Relaxed structures from a DFT study of the reaction SiH2Cl* → SiH2* + Cl* (decomposition of an adsorbed fragment; the group's Cl moves to a surface Si atom that is three or more bonds from its site, and its Si atom bonds to a surface Si atom that is bonded to its site) at two neighbouring rebonded atoms at a step's foot (Si-SiH2Cl and Si-Cl) on otherwise clean Si(001)-2×1 with rebonded SB steps

They can include metastable forms and reference structures, such as a clean host or a free molecule. Learned potentials proposed many of the starting structures, and made any amorphous part.

A slab (Cl2H66Si205), relaxed in r2SCAN+rVV10 with the first 128 atoms held:
273
Lattice="15.3748 0 0 0 30.7495 0 0 0 25" pbc="T T F"
H 1.922 0.789 6
H 5.766 0.789 6
H 9.609 0.789 6
H 13.453 0.789 6
H 1.922 3.055 6
H 5.766 3.055 6
H 9.609 3.055 6
H 13.453 3.055 6
H 1.922 4.633 6
H 5.766 4.633 6
H 9.609 4.633 6
H 13.453 4.633 6
H 1.922 6.899 6
H 5.766 6.899 6
H 9.609 6.899 6
H 13.453 6.899 6
H 1.922 8.476 6
H 5.766 8.476 6
H 9.609 8.476 6
H 13.453 8.476 6
H 1.922 10.742 6
H 5.766 10.742 6
H 9.609 10.742 6
H 13.453 10.742 6
H 1.922 12.32 6
H 5.766 12.32 6
H 9.609 12.32 6
H 13.453 12.32 6
H 1.922 14.586 6
H 5.766 14.586 6
H 9.609 14.586 6
H 13.453 14.586 6
H 1.922 16.164 6
H 5.766 16.164 6
H 9.609 16.164 6
H 13.453 16.164 6
H 1.922 18.43 6
H 5.766 18.43 6
H 9.609 18.43 6
H 13.453 18.43 6
H 1.922 20.007 6
H 5.766 20.007 6
H 9.609 20.007 6
H 13.453 20.007 6
H 1.922 22.273 6
H 5.766 22.273 6
H 9.609 22.273 6
H 13.453 22.273 6
H 1.922 23.851 6
H 5.766 23.851 6
H 9.609 23.851 6
H 13.453 23.851 6
H 1.922 26.117 6
H 5.766 26.117 6
H 9.609 26.117 6
H 13.453 26.117 6
H 1.922 27.695 6
H 5.766 27.695 6
H 9.609 27.695 6
H 13.453 27.695 6
H 1.922 29.961 6
H 5.766 29.961 6
H 9.609 29.961 6
H 13.453 29.961 6
Si 1.922 1.922 6.968
Si 5.766 1.922 6.968
Si 9.609 1.922 6.968
Si 13.453 1.922 6.968
Si 1.922 5.766 6.968
Si 5.766 5.766 6.968
Si 9.609 5.766 6.968
Si 13.453 5.766 6.968
Si 1.922 9.609 6.968
Si 5.766 9.609 6.968
Si 9.609 9.609 6.968
Si 13.453 9.609 6.968
Si 1.922 13.453 6.968
Si 5.766 13.453 6.968
Si 9.609 13.453 6.968
Si 13.453 13.453 6.968
Si 1.922 17.297 6.968
Si 5.766 17.297 6.968
Si 9.609 17.297 6.968
Si 13.453 17.297 6.968
Si 1.922 21.14 6.968
Si 5.766 21.14 6.968
Si 9.609 21.14 6.968
Si 13.453 21.14 6.968
Si 1.922 24.984 6.968
Si 5.766 24.984 6.968
Si 9.609 24.984 6.968
Si 13.453 24.984 6.968
Si 1.922 28.828 6.968
Si 5.766 28.828 6.968
Si 9.609 28.828 6.968
Si 13.453 28.828 6.968
Si 0 1.922 8.327
Si 3.844 1.922 8.327
Si 7.687 1.922 8.327
Si 11.531 1.922 8.327
Si 0 5.766 8.327
Si 3.844 5.766 8.327
Si 7.687 5.766 8.327
Si 11.531 5.766 8.327
Si 0 9.609 8.327
Si 3.844 9.609 8.327
Si 7.687 9.609 8.327
Si 11.531 9.609 8.327
Si 0 13.453 8.327
Si 3.844 13.453 8.327
Si 7.687 13.453 8.327
Si 11.531 13.453 8.327
Si 0 17.297 8.327
Si 3.844 17.297 8.327
Si 7.687 17.297 8.327
Si 11.531 17.297 8.327
Si 0 21.14 8.327
Si 3.844 21.14 8.327
Si 7.687 21.14 8.327
Si 11.531 21.14 8.327
Si 0 24.984 8.327
Si 3.844 24.984 8.327
Si 7.687 24.984 8.327
Si 11.531 24.984 8.327
Si 0 28.828 8.327
Si 3.844 28.828 8.327
Si 7.687 28.828 8.327
Si 11.531 28.828 8.327
Si 3.844 3.834 9.616
Si 11.532 3.833 9.616
Si 0 3.854 9.615
Si 7.689 3.853 9.615
Si 3.838 11.529 9.624
Si 7.684 11.525 9.614
Si 11.562 11.523 9.604
Si 15.353 11.515 9.621
Si 3.829 26.908 9.618
Si 7.638 26.922 9.618
Si 11.516 26.906 9.619
Si 15.326 26.923 9.619
Si 3.869 15.377 9.671
Si 7.67 15.377 9.672
Si 11.554 15.372 9.677
Si 15.356 15.372 9.68
Si 3.877 19.216 9.713
Si 7.653 19.218 9.717
Si 11.557 19.219 9.71
Si 15.345 19.221 9.714
Si 3.881 23.062 9.671
Si 7.684 23.06 9.676
Si 11.573 23.065 9.668
Si 15.369 23.061 9.674
Si 3.837 7.705 9.797
Si 7.687 7.708 9.777
Si 11.531 7.704 9.797
Si 15.372 7.71 9.784
Si 0.003 30.736 9.793
Si 3.846 30.724 9.783
Si 7.69 30.736 9.792
Si 11.533 30.724 9.784
Si 1.922 3.844 10.938
Si 5.767 3.843 10.938
Si 9.61 3.839 10.94
Si 13.454 3.844 10.941
Si 1.906 11.497 10.92
Si 9.634 11.465 10.861
Si 5.761 11.58 10.939
Si 1.887 26.946 10.887
Si 9.572 26.937 10.887
Si 13.451 11.549 10.956
Si 9.608 15.349 10.969
Si 1.931 15.355 10.968
Si 1.926 19.219 11.011
Si 9.608 19.215 11.013
Si 1.941 23.08 10.964
Si 9.638 23.075 10.961
Si 5.726 26.866 10.97
Si 13.413 26.868 10.972
Si 5.77 15.426 11.076
Si 13.455 15.388 11.089
Si 5.785 23.024 11.08
Si 13.474 23.032 11.079
Si 1.914 7.736 11.237
Si 5.771 7.739 11.221
Si 9.594 7.72 11.227
Si 13.458 7.756 11.232
Si 5.762 19.215 11.194
Si 13.447 19.226 11.179
Si 1.932 30.702 11.228
Si 5.763 30.686 11.226
Si 9.618 30.699 11.227
Si 13.45 30.687 11.226
Si 1.906 13.398 12.233
Si 9.62 13.36 12.179
Si 1.916 25.05 12.204
Si 9.605 25.041 12.208
Si 5.787 13.458 12.334
Si 1.937 17.267 12.313
Si 9.601 17.26 12.323
Si 1.941 21.17 12.314
Si 9.629 21.167 12.311
Si 13.46 13.42 12.366
Si 5.792 24.983 12.355
Si 13.479 24.988 12.362
Si 2.028 2.01 12.456
Si 5.665 2.002 12.453
Si 9.718 2.005 12.459
Si 13.35 2.001 12.454
Si 1.809 5.676 12.46
Si 5.873 5.681 12.458
Si 9.499 5.67 12.461
Si 13.557 5.688 12.454
Si 5.796 9.824 12.511
Si 9.585 9.796 12.492
Si 13.526 9.828 12.527
Si 13.453 17.257 12.539
Si 1.843 28.645 12.538
Si 9.525 28.64 12.537
Si 1.811 9.782 12.581
Si 5.768 17.256 12.583
Si 5.756 21.181 12.562
Si 13.441 21.189 12.56
Si 5.869 28.625 12.552
Si 13.556 28.628 12.553
Si -0.001 2.901 13.192
Si 7.69 2.899 13.195
Si 3.842 4.788 13.189
Si 11.533 4.784 13.191
Si 3.848 27.733 13.347
Si 11.533 27.733 13.34
Si 3.802 10.714 13.4
Si 0.021 12.915 13.63
Si 11.494 12.978 13.594
Si 7.754 13.112 13.575
Si 3.814 13.159 13.577
Si 3.805 25.279 13.572
Si 11.489 25.29 13.576
Si 0.04 25.507 13.614
Si 7.725 25.484 13.616
Si 11.529 10.48 13.67
Si 7.703 10.622 13.726
Si 0.096 17.126 13.799
Si 3.736 17.106 13.834
Si 7.798 17.112 13.847
Si 11.438 17.164 13.807
Si 0.099 21.316 13.798
Si 3.737 21.34 13.837
Si 7.795 21.262 13.79
Si 11.429 21.421 13.841
Si 3.848 2.56 13.898
Si 11.536 2.554 13.904
Si 7.685 5.128 13.913
Si 15.368 5.129 13.907
Si 15.355 10.425 13.981
Si 0.029 27.997 13.985
Si 7.715 27.983 13.985
Si 0.942 14.933 14.403
Si 10.565 14.991 14.446
Si 0.97 23.497 14.408
Si 8.635 23.465 14.418
Si 0.921 19.221 14.552
Si 10.663 19.288 14.552
Si 3.143 19.221 14.796
Si 8.439 19.209 14.817
Si 3.175 15.024 15.001
Si 8.343 15.019 14.961
Si 3.192 23.418 15.026
Si 10.865 23.457 15.067
Cl 11.5 9.754 15.617
Si 7.578 9.905 15.952
H 8.244 8.602 16.184
H 6.15 9.806 16.353
Cl 8.453 11.325 17.163

A slab (Cl2H66Si205), relaxed in r2SCAN+rVV10 with the first 128 atoms held:
273
Lattice="15.3748 0 0 0 30.7495 0 0 0 25" pbc="T T F"
H 1.922 0.789 6
H 5.766 0.789 6
H 9.609 0.789 6
H 13.453 0.789 6
H 1.922 3.055 6
H 5.766 3.055 6
H 9.609 3.055 6
H 13.453 3.055 6
H 1.922 4.633 6
H 5.766 4.633 6
H 9.609 4.633 6
H 13.453 4.633 6
H 1.922 6.899 6
H 5.766 6.899 6
H 9.609 6.899 6
H 13.453 6.899 6
H 1.922 8.476 6
H 5.766 8.476 6
H 9.609 8.476 6
H 13.453 8.476 6
H 1.922 10.742 6
H 5.766 10.742 6
H 9.609 10.742 6
H 13.453 10.742 6
H 1.922 12.32 6
H 5.766 12.32 6
H 9.609 12.32 6
H 13.453 12.32 6
H 1.922 14.586 6
H 5.766 14.586 6
H 9.609 14.586 6
H 13.453 14.586 6
H 1.922 16.164 6
H 5.766 16.164 6
H 9.609 16.164 6
H 13.453 16.164 6
H 1.922 18.43 6
H 5.766 18.43 6
H 9.609 18.43 6
H 13.453 18.43 6
H 1.922 20.007 6
H 5.766 20.007 6
H 9.609 20.007 6
H 13.453 20.007 6
H 1.922 22.273 6
H 5.766 22.273 6
H 9.609 22.273 6
H 13.453 22.273 6
H 1.922 23.851 6
H 5.766 23.851 6
H 9.609 23.851 6
H 13.453 23.851 6
H 1.922 26.117 6
H 5.766 26.117 6
H 9.609 26.117 6
H 13.453 26.117 6
H 1.922 27.695 6
H 5.766 27.695 6
H 9.609 27.695 6
H 13.453 27.695 6
H 1.922 29.961 6
H 5.766 29.961 6
H 9.609 29.961 6
H 13.453 29.961 6
Si 1.922 1.922 6.968
Si 5.766 1.922 6.968
Si 9.609 1.922 6.968
Si 13.453 1.922 6.968
Si 1.922 5.766 6.968
Si 5.766 5.766 6.968
Si 9.609 5.766 6.968
Si 13.453 5.766 6.968
Si 1.922 9.609 6.968
Si 5.766 9.609 6.968
Si 9.609 9.609 6.968
Si 13.453 9.609 6.968
Si 1.922 13.453 6.968
Si 5.766 13.453 6.968
Si 9.609 13.453 6.968
Si 13.453 13.453 6.968
Si 1.922 17.297 6.968
Si 5.766 17.297 6.968
Si 9.609 17.297 6.968
Si 13.453 17.297 6.968
Si 1.922 21.14 6.968
Si 5.766 21.14 6.968
Si 9.609 21.14 6.968
Si 13.453 21.14 6.968
Si 1.922 24.984 6.968
Si 5.766 24.984 6.968
Si 9.609 24.984 6.968
Si 13.453 24.984 6.968
Si 1.922 28.828 6.968
Si 5.766 28.828 6.968
Si 9.609 28.828 6.968
Si 13.453 28.828 6.968
Si 0 1.922 8.327
Si 3.844 1.922 8.327
Si 7.687 1.922 8.327
Si 11.531 1.922 8.327
Si 0 5.766 8.327
Si 3.844 5.766 8.327
Si 7.687 5.766 8.327
Si 11.531 5.766 8.327
Si 0 9.609 8.327
Si 3.844 9.609 8.327
Si 7.687 9.609 8.327
Si 11.531 9.609 8.327
Si 0 13.453 8.327
Si 3.844 13.453 8.327
Si 7.687 13.453 8.327
Si 11.531 13.453 8.327
Si 0 17.297 8.327
Si 3.844 17.297 8.327
Si 7.687 17.297 8.327
Si 11.531 17.297 8.327
Si 0 21.14 8.327
Si 3.844 21.14 8.327
Si 7.687 21.14 8.327
Si 11.531 21.14 8.327
Si 0 24.984 8.327
Si 3.844 24.984 8.327
Si 7.687 24.984 8.327
Si 11.531 24.984 8.327
Si 0 28.828 8.327
Si 3.844 28.828 8.327
Si 7.687 28.828 8.327
Si 11.531 28.828 8.327
Si 3.844 3.833 9.616
Si 11.531 3.833 9.616
Si 0.001 3.853 9.615
Si 7.688 3.853 9.616
Si 3.863 11.521 9.619
Si 7.679 11.525 9.615
Si 11.56 11.523 9.606
Si 15.367 11.522 9.618
Si 3.829 26.907 9.618
Si 7.638 26.922 9.618
Si 11.516 26.907 9.618
Si 15.325 26.922 9.618
Si 3.86 15.377 9.675
Si 7.663 15.376 9.674
Si 11.548 15.376 9.677
Si 15.353 15.374 9.677
Si 3.873 19.217 9.714
Si 7.656 19.22 9.716
Si 11.558 19.218 9.712
Si 15.345 19.22 9.716
Si 3.883 23.063 9.669
Si 7.683 23.06 9.675
Si 11.572 23.064 9.668
Si 15.37 23.061 9.674
Si 0.003 7.71 9.782
Si 3.844 7.705 9.798
Si 7.685 7.709 9.781
Si 11.528 7.704 9.796
Si 0.003 30.736 9.793
Si 3.845 30.723 9.784
Si 7.69 30.736 9.792
Si 11.533 30.723 9.784
Si 1.922 3.839 10.939
Si 5.766 3.842 10.939
Si 9.61 3.838 10.94
Si 13.454 3.841 10.939
Si 1.927 11.47 10.889
Si 9.629 11.465 10.861
Si 1.886 26.939 10.886
Si 9.573 26.937 10.886
Si 5.771 11.561 10.953
Si 13.459 11.56 10.952
Si 1.919 15.345 10.974
Si 9.603 15.351 10.971
Si 1.923 19.216 11.016
Si 9.61 19.215 11.016
Si 1.945 23.075 10.961
Si 9.635 23.074 10.96
Si 5.726 26.865 10.971
Si 13.413 26.867 10.972
Si 5.762 15.414 11.082
Si 13.449 15.406 11.086
Si 5.786 23.027 11.079
Si 13.473 23.029 11.079
Si 1.916 7.726 11.235
Si 5.774 7.749 11.235
Si 9.595 7.721 11.23
Si 13.46 7.739 11.225
Si 5.763 19.222 11.188
Si 13.448 19.227 11.183
Si 1.931 30.698 11.228
Si 5.763 30.685 11.226
Si 9.618 30.697 11.227
Si 13.45 30.685 11.227
Si 1.924 13.365 12.198
Si 9.612 13.359 12.177
Si 1.915 25.044 12.205
Si 9.603 25.042 12.206
Si 5.778 13.444 12.343
Si 1.924 17.255 12.317
Si 9.604 17.259 12.324
Si 1.941 21.171 12.311
Si 9.628 21.17 12.311
Si 13.441 13.437 12.356
Si 5.789 24.983 12.358
Si 13.477 24.985 12.36
Si 2.029 2.006 12.458
Si 5.664 2 12.455
Si 9.717 2.004 12.459
Si 13.352 2 12.454
Si 1.813 5.669 12.459
Si 5.872 5.681 12.458
Si 9.5 5.669 12.462
Si 13.558 5.679 12.457
Si 1.922 9.787 12.536
Si 5.779 9.832 12.532
Si 9.586 9.798 12.496
Si 13.469 9.817 12.514
Si 1.84 28.64 12.538
Si 9.526 28.638 12.537
Si 5.778 17.262 12.569
Si 13.456 17.264 12.557
Si 5.754 21.186 12.563
Si 13.441 21.188 12.563
Si 5.87 28.624 12.553
Si 13.557 28.625 12.554
Si 0.001 2.901 13.194
Si 7.688 2.897 13.196
Si 3.845 4.781 13.191
Si 11.532 4.779 13.191
Si 3.847 27.731 13.343
Si 11.534 27.733 13.342
Si 0.044 13.048 13.577
Si 3.808 13.047 13.571
Si 11.481 13.004 13.589
Si 7.75 13.09 13.576
Si 3.801 25.283 13.574
Si 11.488 25.286 13.575
Si 0.038 25.493 13.614
Si 7.725 25.482 13.614
Si 11.513 10.511 13.685
Si 0.01 10.575 13.699
Si 3.841 10.573 13.691
Si 7.704 10.598 13.733
Si 7.799 17.12 13.844
Si 0.106 17.158 13.819
Si 3.747 17.17 13.813
Si 11.436 17.184 13.817
Si 0.105 21.297 13.792
Si 7.792 21.273 13.791
Si 3.735 21.387 13.835
Si 11.424 21.404 13.836
Si 3.848 2.553 13.903
Si 11.536 2.55 13.904
Si 7.684 5.125 13.91
Si 15.371 5.129 13.91
Si 0.029 27.989 13.989
Si 7.716 27.982 13.987
Si 0.96 23.483 14.419
Si 8.639 23.466 14.42
Si 10.588 15.02 14.485
Si 0.783 15.023 14.702
Si 3.064 15.027 14.683
Si 3.071 19.271 14.722
Si 10.702 19.286 14.654
Si 0.814 19.238 14.753
Si 8.452 19.216 14.805
Si 8.356 15.018 14.92
Si 3.187 23.44 15.054
Si 10.867 23.447 15.057
Cl 11.521 9.779 15.63
Si 7.637 9.912 15.972
H 8.345 8.631 16.209
H 6.225 9.783 16.41
Cl 8.505 11.375 17.142

A slab (Cl2H66Si205), relaxed in r2SCAN+rVV10 with the first 128 atoms held:
273
Lattice="15.3748 0 0 0 30.7495 0 0 0 25" pbc="T T F"
H 1.922 0.789 6
H 5.766 0.789 6
H 9.609 0.789 6
H 13.453 0.789 6
H 1.922 3.055 6
H 5.766 3.055 6
H 9.609 3.055 6
H 13.453 3.055 6
H 1.922 4.633 6
H 5.766 4.633 6
H 9.609 4.633 6
H 13.453 4.633 6
H 1.922 6.899 6
H 5.766 6.899 6
H 9.609 6.899 6
H 13.453 6.899 6
H 1.922 8.476 6
H 5.766 8.476 6
H 9.609 8.476 6
H 13.453 8.476 6
H 1.922 10.742 6
H 5.766 10.742 6
H 9.609 10.742 6
H 13.453 10.742 6
H 1.922 12.32 6
H 5.766 12.32 6
H 9.609 12.32 6
H 13.453 12.32 6
H 1.922 14.586 6
H 5.766 14.586 6
H 9.609 14.586 6
H 13.453 14.586 6
H 1.922 16.164 6
H 5.766 16.164 6
H 9.609 16.164 6
H 13.453 16.164 6
H 1.922 18.43 6
H 5.766 18.43 6
H 9.609 18.43 6
H 13.453 18.43 6
H 1.922 20.007 6
H 5.766 20.007 6
H 9.609 20.007 6
H 13.453 20.007 6
H 1.922 22.273 6
H 5.766 22.273 6
H 9.609 22.273 6
H 13.453 22.273 6
H 1.922 23.851 6
H 5.766 23.851 6
H 9.609 23.851 6
H 13.453 23.851 6
H 1.922 26.117 6
H 5.766 26.117 6
H 9.609 26.117 6
H 13.453 26.117 6
H 1.922 27.695 6
H 5.766 27.695 6
H 9.609 27.695 6
H 13.453 27.695 6
H 1.922 29.961 6
H 5.766 29.961 6
H 9.609 29.961 6
H 13.453 29.961 6
Si 1.922 1.922 6.968
Si 5.766 1.922 6.968
Si 9.609 1.922 6.968
Si 13.453 1.922 6.968
Si 1.922 5.766 6.968
Si 5.766 5.766 6.968
Si 9.609 5.766 6.968
Si 13.453 5.766 6.968
Si 1.922 9.609 6.968
Si 5.766 9.609 6.968
Si 9.609 9.609 6.968
Si 13.453 9.609 6.968
Si 1.922 13.453 6.968
Si 5.766 13.453 6.968
Si 9.609 13.453 6.968
Si 13.453 13.453 6.968
Si 1.922 17.297 6.968
Si 5.766 17.297 6.968
Si 9.609 17.297 6.968
Si 13.453 17.297 6.968
Si 1.922 21.14 6.968
Si 5.766 21.14 6.968
Si 9.609 21.14 6.968
Si 13.453 21.14 6.968
Si 1.922 24.984 6.968
Si 5.766 24.984 6.968
Si 9.609 24.984 6.968
Si 13.453 24.984 6.968
Si 1.922 28.828 6.968
Si 5.766 28.828 6.968
Si 9.609 28.828 6.968
Si 13.453 28.828 6.968
Si 0 1.922 8.327
Si 3.844 1.922 8.327
Si 7.687 1.922 8.327
Si 11.531 1.922 8.327
Si 0 5.766 8.327
Si 3.844 5.766 8.327
Si 7.687 5.766 8.327
Si 11.531 5.766 8.327
Si 0 9.609 8.327
Si 3.844 9.609 8.327
Si 7.687 9.609 8.327
Si 11.531 9.609 8.327
Si 0 13.453 8.327
Si 3.844 13.453 8.327
Si 7.687 13.453 8.327
Si 11.531 13.453 8.327
Si 0 17.297 8.327
Si 3.844 17.297 8.327
Si 7.687 17.297 8.327
Si 11.531 17.297 8.327
Si 0 21.14 8.327
Si 3.844 21.14 8.327
Si 7.687 21.14 8.327
Si 11.531 21.14 8.327
Si 0 24.984 8.327
Si 3.844 24.984 8.327
Si 7.687 24.984 8.327
Si 11.531 24.984 8.327
Si 0 28.828 8.327
Si 3.844 28.828 8.327
Si 7.687 28.828 8.327
Si 11.531 28.828 8.327
Si 0 3.834 9.616
Si 7.687 3.833 9.616
Si 3.844 3.854 9.615
Si 11.53 3.854 9.616
Si 0.004 11.529 9.624
Si 3.862 11.514 9.621
Si 7.658 11.522 9.606
Si 11.533 11.526 9.61
Si 0.015 26.908 9.618
Si 3.892 26.923 9.619
Si 7.703 26.906 9.619
Si 11.581 26.922 9.618
Si 3.861 15.373 9.678
Si 7.666 15.372 9.677
Si 11.55 15.378 9.671
Si 15.348 15.377 9.673
Si 3.873 19.221 9.715
Si 7.662 19.219 9.711
Si 11.566 19.218 9.717
Si 15.341 19.217 9.713
Si 3.849 23.061 9.673
Si 7.645 23.065 9.668
Si 11.535 23.059 9.677
Si 15.337 23.062 9.671
Si 0.007 7.704 9.795
Si 3.848 7.711 9.785
Si 7.687 7.703 9.797
Si 11.529 7.71 9.78
Si -0.002 30.724 9.783
Si 3.841 30.736 9.793
Si 7.686 30.723 9.783
Si 11.529 30.736 9.792
Si 1.922 3.843 10.938
Si 5.765 3.844 10.94
Si 9.608 3.839 10.94
Si 13.451 3.844 10.939
Si 1.935 11.496 10.922
Si 9.591 11.464 10.863
Si 13.453 11.585 10.937
Si 1.956 26.945 10.887
Si 9.647 26.934 10.887
Si 5.765 11.546 10.954
Si 9.613 15.347 10.97
Si 1.913 15.356 10.967
Si 1.917 19.219 11.012
Si 9.612 19.213 11.014
Si 1.903 23.08 10.964
Si 9.58 23.073 10.961
Si 5.805 26.867 10.972
Si 13.493 26.866 10.97
Si 5.763 15.391 11.085
Si 13.446 15.427 11.081
Si 5.744 23.032 11.078
Si 13.433 23.024 11.081
Si 1.93 7.735 11.237
Si 9.62 7.723 11.231
Si 13.45 7.737 11.219
Si 5.763 7.759 11.234
Si 5.772 19.227 11.178
Si 13.457 19.216 11.194
Si 1.912 30.702 11.228
Si 5.769 30.687 11.226
Si 9.601 30.698 11.227
Si 13.456 30.686 11.226
Si 1.936 13.4 12.232
Si 9.611 13.358 12.179
Si 1.928 25.049 12.204
Si 9.613 25.039 12.208
Si 13.427 13.459 12.34
Si 1.907 17.267 12.313
Si 9.618 17.257 12.322
Si 1.903 21.171 12.315
Si 9.59 21.164 12.312
Si 5.752 13.42 12.355
Si 5.738 24.987 12.362
Si 13.427 24.983 12.355
Si 1.816 2.01 12.456
Si 5.868 2.001 12.455
Si 9.501 2.004 12.459
Si 13.554 2.001 12.453
Si 2.034 5.675 12.46
Si 5.662 5.688 12.453
Si 9.719 5.67 12.462
Si 13.346 5.681 12.461
Si 5.712 9.832 12.533
Si 9.625 9.8 12.501
Si 13.44 9.825 12.499
Si 5.765 17.258 12.537
Si 2.001 28.644 12.538
Si 9.693 28.639 12.536
Si 2.036 9.78 12.583
Si 13.449 17.259 12.585
Si 5.778 21.19 12.56
Si 13.462 21.181 12.563
Si 5.662 28.628 12.553
Si 13.35 28.624 12.552
Si 3.845 2.902 13.193
Si 11.529 2.899 13.193
Si 0.002 4.787 13.19
Si 7.685 4.783 13.19
Si 7.685 27.733 13.339
Si 15.37 27.733 13.348
Si 0.05 10.717 13.402
Si 3.821 12.917 13.628
Si 7.722 12.984 13.573
Si 11.466 13.109 13.593
Si 0.03 13.161 13.576
Si 0.039 25.278 13.572
Si 7.728 25.291 13.576
Si 3.803 25.508 13.614
Si 11.494 25.48 13.615
Si 7.697 10.504 13.708
Si 11.528 10.613 13.706
Si 0.109 17.113 13.834
Si 3.749 17.128 13.799
Si 11.417 17.129 13.849
Si 7.78 17.167 13.806
Si 0.107 21.337 13.838
Si 3.745 21.32 13.799
Si 11.423 21.255 13.792
Si 7.789 21.425 13.842
Si 7.683 2.554 13.904
Si 15.371 2.558 13.899
Si 3.851 5.131 13.907
Si 11.533 5.126 13.914
Si 3.869 10.428 13.969
Si 3.815 27.997 13.986
Si 11.503 27.981 13.984
Si 2.903 14.937 14.404
Si 8.642 14.994 14.445
Si 2.872 23.498 14.408
Si 10.586 23.461 14.419
Si 2.917 19.224 14.545
Si 8.571 19.294 14.537
Si 0.696 19.223 14.814
Si 10.79 19.216 14.859
Si 0.67 15.028 14.993
Si 10.864 15.03 14.95
Si 0.65 23.417 15.026
Si 8.356 23.459 15.067
Cl 11.561 9.841 15.637
Si 7.683 9.889 15.972
H 8.459 8.65 16.219
H 6.293 9.702 16.451
Cl 8.515 11.414 17.089
